Relaxed crystal structures

CaCd2Cl6 (P-31m), relaxed in r2SCAN:
{"group": "P-31m", "cell": {"a": 6.65, "c": 6.057}, "sites": [["Ca", "1a", 0, 0, 0], ["Cd", "2d", "1/3", "2/3", 0.5], ["Cl", "6k", 0.3447, 0, 0.2559]]}

CaCd2Br6 (P-31m), relaxed in r2SCAN:
{"group": "P-31m", "cell": {"a": 7.002, "c": 6.423}, "sites": [["Ca", "1a", 0, 0, 0], ["Cd", "2d", "1/3", "2/3", 0.5], ["Br", "6k", 0.3467, 0, 0.2539]]}

CaMg2I6 (P-31m), relaxed in r2SCAN:
{"group": "P-31m", "cell": {"a": 7.422, "c": 6.928}, "sites": [["Ca", "1a", 0, 0, 0], ["Mg", "2d", "1/3", "2/3", 0.5], ["I", "6k", 0.3505, 0, 0.26]]}

CaGe2Br6 (P-31m), relaxed in r2SCAN:
{"group": "P-31m", "cell": {"a": 7.031, "c": 6.475}, "sites": [["Ca", "1a", 0, 0, 0], ["Ge", "2d", "1/3", "2/3", 0.5], ["Br", "6k", 0.3453, 0, 0.2514]]}

CaHg2Cl6 (P-31m), relaxed in r2SCAN:
{"group": "P-31m", "cell": {"a": 6.735, "c": 6.081}, "sites": [["Ca", "1a", 0, 0, 0], ["Hg", "2d", "1/3", "2/3", 0.5], ["Cl", "6k", 0.3422, 0, 0.2519]]}

Ca2MgI6 (P-31m), relaxed in r2SCAN:
{"group": "P-31m", "cell": {"a": 7.623, "c": 6.856}, "sites": [["Mg", "1a", 0, 0, 0], ["Ca", "2d", "1/3", "2/3", 0.5], ["I", "6k", 0.3252, 0, 0.2391]]}

CaHg2F6 (P-31m), relaxed in r2SCAN:
{"group": "P-31m", "cell": {"a": 5.975, "c": 4.619}, "sites": [["Ca", "1a", 0, 0, 0], ["Hg", "2d", "1/3", "2/3", 0.5], ["F", "6k", 0.3245, 0, 0.2567]]}

CaZn2Cl6 (P-31m), relaxed in r2SCAN:
{"group": "P-31m", "cell": {"a": 6.296, "c": 5.996}, "sites": [["Ca", "1a", 0, 0, 0], ["Zn", "2d", "1/3", "2/3", 0.5], ["Cl", "6k", 0.3566, 0, 0.2688]]}

CaCd2Cl6 (C2/m), relaxed in r2SCAN:
{"group": "C2/m", "cell": {"a": 6.812, "b": 11.805, "c": 6.461, "beta": 110.57}, "sites": [["Ca", "2a", 0, 0, 0], ["Cd", "4g", 0, 0.3332, 0], ["Cl", "4i", 0.7345, 0, 0.237], ["Cl", "8j", 0.251, 0.172, 0.236]]}

CaCd2Cl6 (Pnnm), relaxed in r2SCAN:
{"group": "Pnnm", "cell": {"a": 6.1, "b": 6.392, "c": 11.967}, "sites": [["Ca", "2a", 0, 0, 0], ["Cd", "4e", 0, 0, 0.3331], ["Cl", "4g", 0.2729, 0.3424, 0], ["Cl", "8h", 0.2634, 0.3337, 0.328]]}
